Relaxed structures: amorphous SiO2/HfO2 with an oxide layer of 75% Ca and 25% U

Each slab has the added oxide between SiO2 below and HfO2 above. Learned potentials melted, quenched and relaxed it. DFT then relaxed only its middle, for up to 12 steps.

A slab (Ca6Hf24O108Si24U2), relaxed in r2SCAN:
164
Lattice="10.5 0 0 0 10.5 0 0 0 29" pbc="T T F"
O 4.413 2.258 5.246
O 3.94 5.146 5.296
O 2.058 3.404 5.435
O 4.41 7.723 5.55
O 5.436 10.142 5.637
O 2.868 0.084 5.707
O 1.858 6.798 5.705
Si 3.628 3.621 5.78
O 9.622 7.086 5.754
O 0.536 1.276 5.943
O 7.02 7.79 5.912
Si 4.308 0.776 5.995
Si 3.434 6.524 6.032
O 0.703 9.109 6.125
Si 5.616 8.594 6.201
O 10.113 3.799 6.276
Si 0.883 2.815 6.364
O 7.891 5.193 6.385
Si 0.564 7.515 6.382
Si 1.424 10.497 6.443
Si 8.194 6.815 6.506
Si 8.693 3.921 7.049
O 8.135 2.381 7.097
O 3.928 3.719 7.369
O 4.317 1.161 7.586
O 3.536 6.479 7.642
O 5.439 8.671 7.818
O 1.507 2.741 7.88
O 0.491 7.145 7.978
O 1.609 0.13 8.065
O 6.822 0.281 8.114
O 8.406 7.182 8.086
Si 4.563 2.6 8.323
Si 7.302 1.797 8.381
O 6.127 2.892 8.421
O 8.848 4.271 8.61
Si 1.221 1.483 8.867
O 10.098 1.358 9.05
Si 9.74 7.282 9.025
Si 6.03 9.64 8.968
Si 3.731 6.533 9.234
O 5.326 6.288 9.559
O 3.937 2.825 9.788
O 9.808 8.675 9.844
O 2.883 5.308 9.91
O 3.259 7.93 9.911
O 4.823 10.041 9.949
O 7.746 1.785 9.956
O 7.238 9.131 9.985
O 9.737 6.055 10.065
O 1.754 1.625 10.344
Si 8.892 4.646 10.263
Si 9.287 1.656 10.396
O 7.26 4.546 10.464
Si 3.449 4.059 10.786
Si 6.027 5.541 10.816
Si 8.606 9.246 10.804
O 9.681 3.204 10.868
Si 3.856 9.096 10.917
O 9.306 0.219 11.268
O 4.851 4.602 11.435
O 2.585 10.076 11.354
Si 2.573 1.273 11.729
O 6.699 6.635 11.796
O 2.43 3.466 11.873
O 8.705 8.261 12.121
O 8.974 5.318 12.201
O 4.518 8.546 12.225
O 6.692 0.254 12.29
O 4.084 1.495 12.31
Si 8.148 6.707 12.546
Ca 0.73 9.473 12.542
U 6.376 2.058 12.555
Ca 0.403 3.377 12.866
O 1.481 1.244 12.973
O 8.3 2.387 13.106
O 6.098 3.676 13.402
O 0.695 7.83 13.966
Ca 5.433 9.448 13.958
O 7.93 6.686 14.137
Ca 8.062 4.354 14.321
O 5.701 1.297 14.531
Ca 3.315 1.7 14.537
O 3.703 10.165 15.335
O 10.258 3.888 15.389
Si 1.13 7.697 15.488
Ca 8.74 8.059 15.611
O 3.083 3.452 15.863
O 2.675 7.738 15.931
O 6.894 9.514 15.951
O 7.442 3.237 16.177
O 0.257 6.463 16.236
O 0.341 8.995 16.209
Hf 6.517 1.442 16.266
Hf 3.396 9.313 17.011
U 0.001 4.505 17.207
O 8.042 0.751 17.527
O 5.379 2.791 17.468
Hf 3.64 4.124 17.489
O 8.457 5.742 17.506
O 5.258 0.334 17.627
O 1.886 0.212 17.666
O 5.322 5.374 17.675
O 1.96 5.314 17.772
O 0.994 2.874 17.937
O 4.952 8.264 17.942
O 8.775 8.595 17.882
Hf 7.05 4.16 17.953
Hf 6.808 9.413 17.977
Hf 0.264 9.353 18.172
O 9.004 3.324 18.36
O 2.052 8.335 18.406
O 3.421 2.827 19.091
Hf 1.865 1.49 19.167
Hf 5.117 1.588 19.232
Hf 8.51 1.61 19.246
Hf 5.32 6.711 19.205
Hf 8.692 6.923 19.199
Hf 1.636 6.635 19.29
O 6.945 7.952 19.447
O 10.41 0.493 19.53
O 6.835 2.769 19.487
O 10.421 5.446 19.491
O 10.449 7.943 19.596
O 6.903 0.215 19.724
O 6.998 5.48 19.705
O 3.506 5.859 19.747
O 3.501 0.337 19.766
O 1.699 1.453 21.36
O 5.201 1.451 21.358
O 8.701 1.451 21.358
O 1.699 6.704 21.368
O 5.199 6.702 21.362
O 8.704 6.7 21.366
O 1.702 4.178 21.56
O 5.201 4.177 21.559
O 8.703 4.175 21.558
O 1.702 9.426 21.557
O 5.202 9.425 21.555
O 8.706 9.424 21.558
Hf 3.452 0.04 21.843
Hf 6.955 0.038 21.842
Hf 10.453 0.04 21.845
Hf 6.953 5.289 21.849
Hf 3.451 5.292 21.851
Hf 10.452 5.292 21.852
Hf 1.701 2.704 22.946
Hf 5.201 2.701 22.944
Hf 8.702 2.701 22.944
Hf 5.203 7.954 22.947
Hf 8.704 7.954 22.948
Hf 1.702 7.956 22.95
O 3.454 1.409 23.314
O 6.952 1.409 23.312
O 10.449 1.408 23.317
O 3.458 6.66 23.323
O 6.95 6.661 23.317
O 10.45 6.659 23.326
O 3.451 3.85 23.374
O 6.952 3.85 23.372
O 10.452 3.849 23.374
O 3.451 9.102 23.37
O 6.954 9.102 23.369
O 10.454 9.101 23.373

A slab (Ca6Hf24O108Si24U2), relaxed in r2SCAN:
164
Lattice="10.5 0 0 0 10.5 0 0 0 29" pbc="T T F"
O 0.461 9.756 5.005
O 0.655 1.933 5.111
O 9.621 7.134 5.201
O 3.019 0.403 5.438
O 9.746 4.379 5.505
Si 1.363 0.512 5.615
Si 9.87 8.713 5.699
O 8.379 9.39 5.689
Si 10.28 2.947 6.096
Si 9.252 5.818 6.148
O 5.738 10.232 6.118
Si 4.124 10.233 6.496
O 8.962 2.128 6.634
O 7.651 5.815 6.554
O 4.944 6.432 6.632
O 3.642 8.702 6.556
Si 7.14 9.61 6.746
O 2.16 6.698 7.095
O 1.25 0.537 7.231
O 0.056 8.493 7.152
Si 6.43 6.566 7.346
Si 3.674 7.267 7.267
O 0.745 3.134 7.411
O 6.796 8.162 7.409
O 10.139 5.967 7.505
Si 0.728 7.141 7.747
O 7.773 0.113 7.859
O 4.055 0.388 7.989
Si 8.644 1.46 8.085
Si 0.999 1.764 8.268
O 4.572 3.399 8.438
O 10.059 1.39 8.93
Si 4.018 1.835 8.853
O 6.143 5.999 8.868
O 3.961 7.389 8.862
O 2.386 1.97 9.14
O 7.669 2.239 9.15
O 0.923 7.242 9.292
Si 5.242 4.654 9.368
O 5.115 1.543 10.041
Si 6.534 2.315 10.342
O 6.303 3.938 10.349
O 4.051 5.277 10.261
Si 3.918 6.914 10.428
Si 0.929 6.951 10.876
O 2.528 7.183 11.2
O 5.192 7.506 11.212
O 0.341 5.536 11.351
O 0.04 8.212 11.38
Ca 8.988 4.075 11.462
O 7.871 7.931 11.526
O 7.113 2.102 11.811
O 9.066 10.382 11.79
Si 9.171 8.766 12.015
O 10.279 2.379 12.13
Si 6.391 7.796 12.297
Si 9.855 0.981 12.738
O 6.17 9.273 12.908
Ca 1.358 4.314 13.155
O 0.597 0.073 13.337
O 6.508 6.652 13.404
O 8.251 4.128 13.528
O 9.434 8.492 13.632
Hf 7.019 2.607 13.787
O 2.823 5.987 13.946
O 8.831 1.204 14.112
Si 0.253 9.28 14.279
O 6.003 0.903 14.409
Si 5.909 9.785 14.442
O 0.318 5.833 14.531
Ca 8.622 6.2 14.536
O 1.462 8.266 14.468
O 5.548 3.546 14.617
Ca 4.88 5.711 14.637
O 2.236 3.116 14.8
Si 1.662 6.648 14.846
O 4.354 9.369 14.779
O 7.016 9.111 15.422
Ca 4.136 1.802 15.535
O 10.168 9.973 15.626
Si 9.477 0.972 15.668
O 10.353 2.312 15.787
Si 1.352 2.901 16.127
O 2.177 6.781 16.41
O 4.984 7.336 16.534
O 8.702 6.899 16.74
U 3.679 8.719 16.729
O 8.436 0.764 16.849
O 2.11 1.718 16.902
O 4.891 0.11 16.982
O 1.187 4.253 17.037
O 2.103 9.681 16.954
Hf 8.045 8.808 17.104
O 9.601 9.331 18.346
O 3.464 4.712 18.366
U 1.805 5.728 18.453
O 0.276 7.027 18.625
O 3.362 7.337 18.641
O 7.15 7.525 18.572
O 7.043 9.931 18.585
Hf 2.053 0.766 18.705
Hf 8.768 6.129 18.679
O 0.079 1.585 18.827
O 6.976 1.942 18.806
O 3.74 1.986 18.769
Ca 5.376 6.048 18.765
O 7.367 4.78 18.941
O 3.619 9.899 18.893
Hf 5.331 0.622 18.953
Hf 8.707 0.731 19.006
O 10.056 4.609 19.13
O 1.501 9.761 20.057
Hf 0.181 3.099 20.227
Hf 3.604 3.362 20.232
O 1.833 4.45 20.239
Hf 10.465 8.553 20.157
Hf 6.87 3.317 20.251
Hf 3.477 8.492 20.31
Hf 7 8.655 20.298
O 5.219 4.478 20.374
O 5.381 9.816 20.528
O 1.904 1.928 20.621
O 8.789 2.261 20.637
O 8.8 7.134 20.568
O 8.761 9.88 20.596
O 5.292 1.977 20.738
O 1.784 7.267 20.725
O 5.27 7.315 20.68
O 0.046 3.136 22.358
O 3.543 3.138 22.355
O 7.045 3.139 22.356
O 0.048 8.389 22.351
O 3.546 8.388 22.353
O 7.048 8.389 22.352
O 3.545 0.611 22.548
O 7.047 0.613 22.55
O 0.045 0.61 22.552
O 0.043 5.861 22.552
O 3.546 5.861 22.551
O 7.043 5.861 22.55
Hf 1.795 1.725 22.84
Hf 5.296 1.726 22.837
Hf 8.797 1.726 22.841
Hf 1.794 6.975 22.836
Hf 5.295 6.976 22.837
Hf 8.793 6.975 22.838
Hf 0.044 4.389 23.942
Hf 3.545 4.388 23.94
Hf 7.042 4.389 23.94
Hf 0.045 9.636 23.939
Hf 3.545 9.639 23.938
Hf 7.046 9.639 23.938
O 1.795 3.093 24.312
O 5.294 3.092 24.31
O 8.796 3.094 24.313
O 1.794 8.343 24.307
O 5.297 8.345 24.308
O 8.795 8.344 24.309
O 1.796 0.284 24.365
O 5.295 0.285 24.362
O 8.794 0.285 24.367
O 1.794 5.534 24.363
O 5.294 5.535 24.364
O 8.791 5.534 24.366

A slab (Ca6Hf24O108Si24U2), relaxed in r2SCAN:
164
Lattice="10.5 0 0 0 10.5 0 0 0 29" pbc="T T F"
O 3.448 8.718 5.098
O 6.03 9.548 5.227
O 0.634 7.739 5.252
O 8.596 8.468 5.586
O 4.009 0.845 5.694
Si 2.166 7.961 5.823
Si 4.506 9.771 5.809
O 7.993 0.663 5.859
O 9.42 3.087 5.977
O 2.666 6.396 6.05
Si 7.485 9.611 6
O 9.349 5.873 6.069
Si 9.773 7.464 6.142
O 10.472 0.589 6.243
O 3.148 3.468 6.161
Si 9.185 1.55 6.537
Si 3.411 1.947 6.756
Si 9.834 4.478 6.782
Si 2.521 4.906 6.758
O 0.948 4.583 6.931
O 1.863 9.152 6.938
Si 1.078 0.036 7.299
O 2.069 1.305 7.415
O 4.611 9.432 7.406
O 7.209 9.273 7.563
O 10.144 7.732 7.718
O 8.902 1.745 8.137
O 4.399 2.02 8.054
O 3.348 5.159 8.115
O 9.188 4.302 8.271
Si 5.838 8.989 8.361
O 0.243 10.16 8.639
O 5.655 7.423 8.749
Si 9.895 1.006 9.215
Si 4.614 1.149 9.414
Si 10.454 7.569 9.353
O 5.501 10.237 9.477
O 0.584 2.031 9.627
Si 3.492 4.856 9.695
Si 8.938 4.999 9.684
O 7.562 5.835 9.657
O 10.17 6.034 9.822
O 5.089 5.04 9.902
Si 6.07 6.339 9.948
O 1.471 7.873 9.878
O 3.071 0.84 9.994
O 2.791 3.423 10.018
O 9.466 8.45 10.28
O 9 0.466 10.41
Si 2.004 2.07 10.391
O 5.216 2.046 10.608
O 8.909 3.808 10.773
O 2.791 5.833 10.756
O 6.002 7.111 11.345
Si 2.211 7.307 11.252
Si 9.48 9.694 11.305
O 3.598 8.221 11.501
O 1.677 1.879 11.963
O 0.435 10.053 11.975
Ca 4.004 10.415 12.028
Si 5.334 2.706 12.126
Si 8.191 3.303 12.141
O 6.621 3.681 12.058
Si 4.939 7.681 12.463
O 8.471 9.391 12.499
O 8.289 1.736 12.594
O 1.404 7.012 12.575
O 4.112 3.414 12.831
Si 1.125 0.682 12.972
O 5.534 1.346 13.049
O 5.587 9.118 12.967
Ca 2.756 5.125 13.302
O 8.918 4.052 13.387
Hf 7.147 0.043 13.506
O 4.397 6.609 13.461
O 2.48 0.044 13.585
O 0.074 1.207 14.06
Ca 9.591 8.426 14.463
Hf 9.159 2.535 14.611
O 7.395 1.737 15.048
O 7.824 9.651 15.054
Ca 5.057 2.378 15.178
O 1.612 4.375 15.267
O 1.248 9.025 15.305
O 2.257 1.666 15.839
U 2.769 9.97 15.843
O 4.541 0.266 15.979
Ca 1.499 6.584 16.215
Si 2.174 3.239 16.282
O 9.532 3.453 16.297
O 9.816 7.423 16.345
O 3.523 8.017 16.287
O 3.774 3.745 16.442
Ca 7.494 0.342 16.908
O 1.342 3.21 17.752
O 8.19 5.316 17.857
O 2.994 5.936 17.95
O 6.093 1.993 17.958
O 0.831 9.134 17.982
O 3.232 9.788 18.047
O 5.544 5.971 18.111
O 0.32 5.915 18.241
Hf 4.338 7.677 18.155
Hf 9.787 7.945 18.218
O 5.779 9.314 18.167
U 9.668 4.04 18.271
Hf 4.252 4.326 18.367
O 8.534 9.586 18.427
O 8.755 2.167 18.535
O 3.618 2.337 18.512
Hf 4.632 0.629 18.677
Hf 7.045 5.809 19.554
O 8.281 7.384 19.627
Hf 1.995 2.359 19.73
Hf 7.121 2.471 19.656
Hf 1.801 6.003 19.666
O 3.05 7.73 19.693
Hf 7.101 9.077 19.702
Hf 1.841 9.509 19.664
O 5.745 4.037 19.944
O 2.999 4.306 19.932
O 8.291 4.175 20.003
O 6.152 0.584 20.133
O 0.701 0.734 20.078
O 0.494 4.006 20.095
O 5.769 7.549 20.119
O 0.526 7.702 20.144
O 3.258 0.577 20.172
O 1.717 2.376 21.79
O 6.967 2.366 21.791
O 1.719 5.864 21.785
O 6.968 5.868 21.788
O 1.719 9.367 21.789
O 6.969 9.362 21.79
O 4.441 2.365 21.984
O 9.69 2.37 21.981
O 4.443 5.865 21.981
O 9.693 5.868 21.978
O 4.443 9.364 21.981
O 9.695 9.37 21.983
Hf 0.307 0.621 22.274
Hf 5.558 0.615 22.274
Hf 0.31 4.119 22.271
Hf 5.558 4.117 22.273
Hf 0.31 7.616 22.269
Hf 5.561 7.615 22.274
Hf 2.973 2.367 23.372
Hf 8.223 2.367 23.374
Hf 2.974 5.864 23.369
Hf 8.226 5.866 23.371
Hf 2.974 9.364 23.371
Hf 8.225 9.365 23.372
O 1.681 0.622 23.743
O 6.93 0.616 23.744
O 1.682 4.122 23.747
O 6.933 4.119 23.744
O 1.683 7.616 23.741
O 6.933 7.617 23.747
O 4.121 0.613 23.797
O 9.371 0.618 23.799
O 4.123 4.115 23.797
O 9.374 4.117 23.797
O 4.123 7.614 23.797
O 9.375 7.615 23.794

A slab (Ca6Hf24O108Si24U2), relaxed in r2SCAN:
164
Lattice="10.5 0 0 0 10.5 0 0 0 29" pbc="T T F"
O 0.962 0.732 5.305
O 6.463 9.793 5.252
O 8.982 10.395 5.313
O 3.79 0.089 5.534
O 8.366 7.775 5.49
O 9.45 2.54 5.554
O 7.145 3.904 5.633
Si 7.912 9.303 5.831
Si 9.97 1.032 5.913
O 9.337 5.275 5.863
O 4.889 5.607 5.936
O 4.597 8.189 5.98
Si 5.062 9.721 6.09
Si 2.286 0.317 6.169
O 4.737 3.018 6.176
Si 8.681 3.822 6.201
Si 5.747 4.28 6.367
Si 9.066 6.73 6.545
Si 4.341 6.861 6.841
O 0.046 7.358 6.875
O 1.889 9.407 6.881
O 2.49 1.681 7.043
O 2.732 6.909 7.186
Si 3.699 2.698 7.366
Si 1.471 7.931 7.438
O 9.979 0.842 7.529
O 7.829 9.237 7.465
O 5.452 10.163 7.629
O 8.748 3.639 7.82
O 8.011 6.479 7.804
O 3.157 4.156 7.906
O 6.177 4.528 7.918
O 5.326 6.929 8.15
O 0.675 4.201 8.545
Si 6.609 5.971 8.525
Si 6.807 9.943 8.519
O 4.516 2.015 8.584
O 7.665 0.807 8.865
Si 9.275 0.747 8.956
O 1.229 8.232 8.983
Si 9.731 3.698 9.111
Si 2.15 4.21 9.272
O 9.785 2.121 9.713
O 9.721 9.893 9.793
O 6.393 9.397 9.948
Si 4.303 2.408 10.133
O 2.677 2.871 10.141
O 6.667 5.856 10.117
Si 0.395 8.8 10.227
O 9.332 4.663 10.312
O 2.001 5.423 10.361
O 3.905 9.461 10.579
O 4.961 3.777 10.708
O 4.988 1.199 11.014
Si 5.341 10.038 11.049
O 0.155 7.417 11.072
O 1.347 9.78 11.105
Si 6.149 4.789 11.254
Si 1.471 6.479 11.531
O 7.344 3.757 11.632
O 2.673 7.547 11.675
Si 2.76 9.146 11.664
Si 8.807 4.519 11.912
Ca 10.199 1.454 11.96
O 5.897 9.524 12.438
O 5.579 5.557 12.524
O 9.821 3.523 12.641
O 8.499 5.896 12.648
O 1.278 5.833 13
Ca 6.889 7.38 13.024
O 3.055 9.821 13.073
O 8.572 0.516 13.185
Ca 4.622 3.565 13.445
O 0.805 0.698 13.639
Si 2.31 0.409 14.113
O 3.392 1.603 14.105
Ca 5.617 0.401 14.222
O 3.038 4.539 14.474
Si 2.116 5.846 14.471
O 2.997 7.188 14.606
Ca 10.043 4.089 14.893
O 9.45 9.058 14.868
U 9.347 0.393 14.988
O 8.543 2.376 15.168
O 5.584 2.568 15.214
O 5.374 8.955 15.444
O 2.282 10.056 15.494
O 1.041 5.732 15.698
O 0.84 2.505 15.788
O 7.26 0.19 15.903
Hf 3.449 8.511 15.965
Ca 3.137 2.984 16.085
Hf 7.031 2.42 16.536
O 10.187 0.221 16.988
O 4.201 10.239 17.331
O 7.172 4.297 17.353
O 7.228 7.617 17.448
O 2.136 7.956 17.436
U 6.196 9.506 17.432
O 9.936 4.365 17.498
O 4.492 4.545 17.499
O 4.663 7.522 17.522
O 8.725 2.12 17.741
Hf 0.352 2.315 17.66
O 10.12 7.644 17.717
Hf 0.739 5.886 17.816
O 6.346 1.034 18.047
O 1.882 3.741 18.047
Hf 5.993 5.883 17.964
Hf 0.793 9.447 18.112
O 1.791 0.941 18.266
O 7.577 9.531 19.03
Hf 8.582 4.15 19.116
Hf 8.685 7.657 19.126
Hf 3.536 0.503 19.176
Hf 3.447 4.271 19.156
O 2.239 6.037 19.194
Hf 3.427 7.702 19.199
Hf 8.134 1.106 19.38
O 7.479 5.929 19.352
O 4.184 2.394 19.514
O 10 5.903 19.589
O 2.283 9.35 19.551
O 4.867 9.362 19.617
O 10.031 9.37 19.639
O 9.99 2.456 19.699
O 4.794 5.968 19.652
O 7.266 2.736 19.824
O 3.605 0.696 21.307
O 8.858 0.702 21.293
O 3.606 4.186 21.314
O 8.858 4.198 21.293
O 3.608 7.684 21.307
O 8.86 7.696 21.291
O 0.883 0.698 21.503
O 6.128 0.698 21.491
O 0.883 4.196 21.506
O 6.13 4.196 21.496
O 0.886 7.699 21.498
O 6.132 7.694 21.487
Hf 5.011 2.446 21.793
Hf 10.267 2.448 21.785
Hf 5.013 5.944 21.792
Hf 10.269 5.948 21.781
Hf 5.015 9.444 21.784
Hf 10.27 9.448 21.782
Hf 2.351 0.694 22.894
Hf 7.599 0.699 22.876
Hf 2.349 4.193 22.898
Hf 7.602 4.199 22.878
Hf 2.35 7.693 22.892
Hf 7.601 7.698 22.873
O 8.89 5.952 23.245
O 8.889 9.449 23.243
O 1.198 2.445 23.322
O 3.642 2.438 23.271
O 6.45 2.448 23.312
O 8.889 2.452 23.25
O 1.198 5.948 23.318
O 3.641 5.943 23.266
O 6.451 5.951 23.312
O 1.199 9.446 23.319
O 3.642 9.44 23.255
O 6.45 9.448 23.306

A slab (Ca6Hf24O108Si24U2), relaxed in r2SCAN:
164
Lattice="10.5 0 0 0 10.5 0 0 0 29" pbc="T T F"
O 3.967 4.629 5.279
O 3.258 1.998 5.514
O 1.226 3.705 5.57
O 4.621 7.228 5.612
Si 2.859 3.557 5.874
O 6.643 5.344 5.942
Si 5.016 5.669 6.026
O 9.648 1.973 6.342
O 9.304 4.615 6.322
O 6.356 9.007 6.276
O 3.869 9.921 6.331
O 8.404 7.239 6.38
Si 4.815 8.59 6.546
O 8.76 9.915 6.503
Si 10.417 3.417 6.553
Si 8.084 5.656 6.707
Si 3.644 0.997 6.761
Si 7.81 8.662 6.908
Si 8.967 0.831 7.291
O 5.014 1.647 7.349
O 2.965 3.715 7.485
O 4.716 5.544 7.604
O 7.546 1.38 7.849
O 2.458 1.23 7.903
O 0.539 3.223 8.071
O 4.599 8.04 8.075
O 8.011 5.58 8.335
O 2.336 6.853 8.259
Si 2.073 2.758 8.437
Si 6.07 1.26 8.496
Si 3.93 6.607 8.501
O 7.625 8.585 8.541
O 9.85 0.458 8.585
O 5.637 10.237 8.865
O 10.43 6.488 9.059
O 0.984 8.976 9.151
Si 1.248 7.374 9.351
Si 8.96 6.054 9.647
Si 6.52 9.098 9.642
Si 0.204 10.204 9.755
O 6.226 2.044 9.93
O 2.426 3.007 9.983
O 4.145 6.111 9.988
O 1.017 0.963 10.327
Ca 8.954 2.709 10.308
O 8.804 4.786 10.573
O 8.54 7.34 10.598
O 5.782 8.111 10.631
O 7.59 9.888 10.611
O 1.604 7.375 10.926
Si 1.632 2.196 11.132
O 9.986 9.626 11.076
Si 8.597 8.804 11.305
Ca 5.738 5.737 11.351
Si 6.195 2.018 11.609
O 0.376 3.093 11.694
O 7.69 2.43 12.102
O 5.081 3.036 12.098
O 5.928 0.54 12.353
O 2.51 1.681 12.357
Ca 4.79 8.91 12.444
O 1.285 5.409 12.495
Si 1.446 7.011 12.491
O 8.352 8.674 12.875
Si 0.482 4.139 13.026
O 2.91 7.448 13.131
O 0.288 7.788 13.288
O 5.422 6.943 13.362
O 3.726 4.924 13.465
O 9.58 4.629 13.605
O 6.538 4.441 13.791
O 0.681 0.53 13.89
Si 1.832 1.642 13.892
Si 3.985 6.434 13.868
Si 6.425 0.39 13.969
O 1.296 3.188 14.074
Hf 4.463 3.199 14.148
O 8.012 0.273 14.251
U 7.939 3.345 14.359
U 9.73 9.409 14.379
O 5.471 9.74 14.531
O 6.049 1.853 14.621
O 3.204 1.59 14.748
O 9.23 2.386 15.11
O 1.474 6.02 15.419
O 4.005 6.728 15.498
O 8.522 8.289 15.6
Ca 9.868 6.254 15.668
Ca 6.438 6.558 15.701
O 0.55 9.05 15.692
O 4.698 3.907 15.905
O 8.082 4.762 15.963
Ca 4.303 0.154 16.309
Si 2.636 6.427 16.377
O 2.471 7.672 17.435
O 2.482 0.012 17.456
O 2.893 5.262 17.515
O 6.553 7.941 17.564
O 9.829 10.343 17.619
O 6.46 2.738 17.723
O 10.028 5.149 17.697
O 6.301 5.3 17.7
O 2.842 2.741 17.79
O 9.912 2.703 17.801
O 9.915 7.751 17.753
Hf 4.689 3.953 17.928
Hf 8.255 8.95 17.902
Hf 1.039 9.259 17.945
Hf 8.145 4.072 17.988
Hf 1.13 3.879 18.166
O 4.763 0.429 18.57
O 7.835 0.16 18.983
Hf 2.874 1.22 19.119
Hf 9.783 1.262 19.173
Hf 6.266 6.704 19.208
Hf 6.312 1.454 19.273
Hf 9.971 6.483 19.3
Hf 2.953 6.671 19.304
O 4.555 5.411 19.412
O 8.139 5.484 19.41
O 1.051 0.164 19.478
O 1.245 5.375 19.529
O 1.108 2.652 19.72
O 4.62 2.708 19.706
O 8.148 2.691 19.699
O 4.577 7.905 19.708
O 1.165 7.964 19.681
O 8.159 7.995 19.677
O 2.873 1.534 21.363
O 6.369 1.536 21.361
O 9.868 1.533 21.358
O 2.872 6.784 21.361
O 6.365 6.784 21.363
O 9.87 6.783 21.359
O 2.873 4.061 21.554
O 6.367 4.061 21.555
O 9.872 4.059 21.554
O 2.873 9.31 21.555
O 6.368 9.312 21.553
O 9.87 9.31 21.554
Hf 1.123 2.945 21.841
Hf 4.62 2.943 21.846
Hf 8.119 2.945 21.843
Hf 1.121 8.196 21.84
Hf 4.621 8.194 21.844
Hf 8.12 8.196 21.843
Hf 2.873 0.28 22.946
Hf 6.371 0.281 22.945
Hf 9.871 0.283 22.943
Hf 2.872 5.53 22.945
Hf 6.369 5.529 22.947
Hf 9.872 5.53 22.942
O 1.117 1.576 23.315
O 4.624 1.574 23.321
O 8.123 1.575 23.318
O 1.118 6.824 23.312
O 4.62 6.823 23.319
O 8.122 6.822 23.313
O 1.124 4.382 23.369
O 4.619 4.38 23.376
O 8.12 4.381 23.369
O 1.123 9.635 23.367
O 4.621 9.631 23.372
O 8.12 9.633 23.369

A slab (Ca6Hf24O108Si24U2), relaxed in r2SCAN:
164
Lattice="10.5 0 0 0 10.5 0 0 0 29" pbc="T T F"
O 4.016 4.548 5.38
O 1.372 5.433 5.499
O 9.2 5.596 5.451
O 5.059 8.904 5.46
O 6.581 5.103 5.585
O 3.246 7.139 5.559
O 7.426 7.683 5.625
O 5.934 2.507 5.743
O 7.062 10.428 5.697
O 8.515 2.015 5.846
O 2.529 9.743 5.838
O 0.161 3.307 6.019
Si 2.9 5.617 5.967
Si 7.759 6.128 6.034
O 0.315 0.647 6.149
Si 5.436 4.038 6.051
Si 3.629 8.592 6.131
Si 6.535 8.962 6.126
Si 0.003 4.905 6.173
Si 7.073 1.446 6.277
Si 9.963 1.967 6.549
Si 1.467 10.311 6.922
O 2.956 5.472 7.592
O 7.894 6.068 7.645
O 0.84 8.974 7.641
O 5.168 4.098 7.666
O 10.377 5.223 7.771
O 3.792 8.636 7.767
O 6.391 8.9 7.765
O 7.075 1.338 7.895
O 2.117 0.875 7.996
O 5.305 6.587 8.126
O 9.82 1.981 8.169
Si 4.356 5.309 8.39
O 4.625 1.343 8.475
Si 5.158 8.145 8.508
Si 9.157 5.873 8.624
Si 10.396 8.811 8.935
O 9.255 9.946 8.909
O 9.716 7.377 9.082
Si 3.183 1.209 9.155
Si 6.196 1.458 9.316
Si 9.331 1.039 9.383
O 6.005 2.915 10.031
O 4.472 5.094 9.967
O 2.903 2.532 10.102
O 8.87 5.283 10.056
O 5.075 8.143 10.118
O 2.707 0.022 10.221
O 7.942 1.246 10.152
O 5.675 0.295 10.44
O 0.112 1.004 10.432
O 0.662 8.946 10.409
O 1.01 5.549 10.729
Si 5.483 4.177 10.858
Si 1.237 10.439 10.882
U 10.128 6.373 11.514
O 6.699 4.887 11.618
Si 3.202 2.725 11.696
Si 4.983 7.941 11.748
Ca 7.895 9.819 11.684
Si 5.058 0.37 11.96
O 4.41 3.776 12.017
O 3.829 1.359 12.291
O 6.493 7.972 12.324
O 4.37 9.408 12.272
O 3.908 6.903 12.368
O 9.05 7.685 12.414
O 1.988 3.354 12.528
O 1.409 10.464 12.495
O 9.17 4.923 12.677
O 6.355 0.68 12.831
Si 7.608 4.606 12.956
O 9.535 0.609 13.242
O 1.141 6.474 13.207
Ca 2.462 8.515 13.341
O 7.413 3.124 13.569
U 2.56 5.121 13.662
Si 0.475 0.277 13.866
O 7.036 5.609 14.099
Hf 7.827 1.208 14.293
Hf 7.266 7.702 14.299
O 7.482 9.671 14.519
O 3.891 4.258 14.619
O 0.686 9.354 14.649
O 1.24 1.244 15.006
O 1.187 4.349 15.008
O 2.837 6.787 15.135
O 5.455 7.758 15.128
Ca 5.995 3.882 15.312
O 3.35 9.27 15.344
O 9.117 1.649 15.786
O 6.556 1.689 15.801
O 8.574 7.285 15.833
Si 3.964 7.787 15.761
Ca 5.485 10.241 16.125
Ca 0.356 6.588 16.166
Hf 1.578 10.157 16.425
Hf 1.089 3.008 16.601
Hf 8.038 2.191 17.326
O 6.971 3.932 17.331
O 4.096 7.613 17.328
O 0.179 9.036 17.355
O 6.986 9.286 17.441
O 2.916 3.028 17.459
O 1.259 4.934 17.52
O 9.814 3.369 17.57
O 3.162 10.113 17.748
O 0.871 1.052 17.768
Hf 8.219 7.704 17.759
O 9.709 6.442 18.276
O 5.91 1.245 18.386
O 6.785 6.593 18.469
O 8.609 0.909 18.788
Hf 2.932 4.743 18.842
Ca 3.689 1.476 18.973
Hf 10.245 4.738 19.025
Hf 3.306 8.461 18.98
Hf 10.335 10.195 19.015
Hf 6.677 4.787 19.088
O 2.568 6.609 19.097
Hf 6.831 10.251 19.163
O 4.839 4.025 19.494
O 8.646 8.955 19.52
O 1.469 3.752 19.718
O 8.435 3.955 19.651
O 5.086 9.119 19.675
O 1.495 9.203 19.7
O 3.266 5.111 21.275
O 6.768 5.112 21.275
O 10.266 5.111 21.274
O 3.265 10.363 21.287
O 6.768 10.362 21.285
O 10.265 10.363 21.29
O 3.267 2.582 21.474
O 6.764 2.583 21.475
O 10.265 2.584 21.476
O 3.266 7.837 21.479
O 6.765 7.836 21.478
O 10.266 7.836 21.48
Hf 1.516 3.697 21.756
Hf 5.015 3.696 21.759
Hf 8.514 3.698 21.757
Hf 5.017 8.949 21.769
Hf 8.516 8.95 21.77
Hf 1.516 8.95 21.772
Hf 3.266 1.113 22.869
Hf 6.765 1.111 22.868
Hf 10.264 1.115 22.87
Hf 3.265 6.358 22.861
Hf 6.765 6.359 22.861
Hf 10.265 6.357 22.861
O 1.515 5.063 23.231
O 5.017 5.062 23.232
O 8.518 5.064 23.231
O 1.517 10.317 23.246
O 5.02 10.315 23.243
O 8.514 10.316 23.246
O 1.516 2.259 23.286
O 5.014 2.257 23.289
O 8.513 2.259 23.287
O 1.516 7.503 23.29
O 5.014 7.503 23.291
O 8.513 7.503 23.29
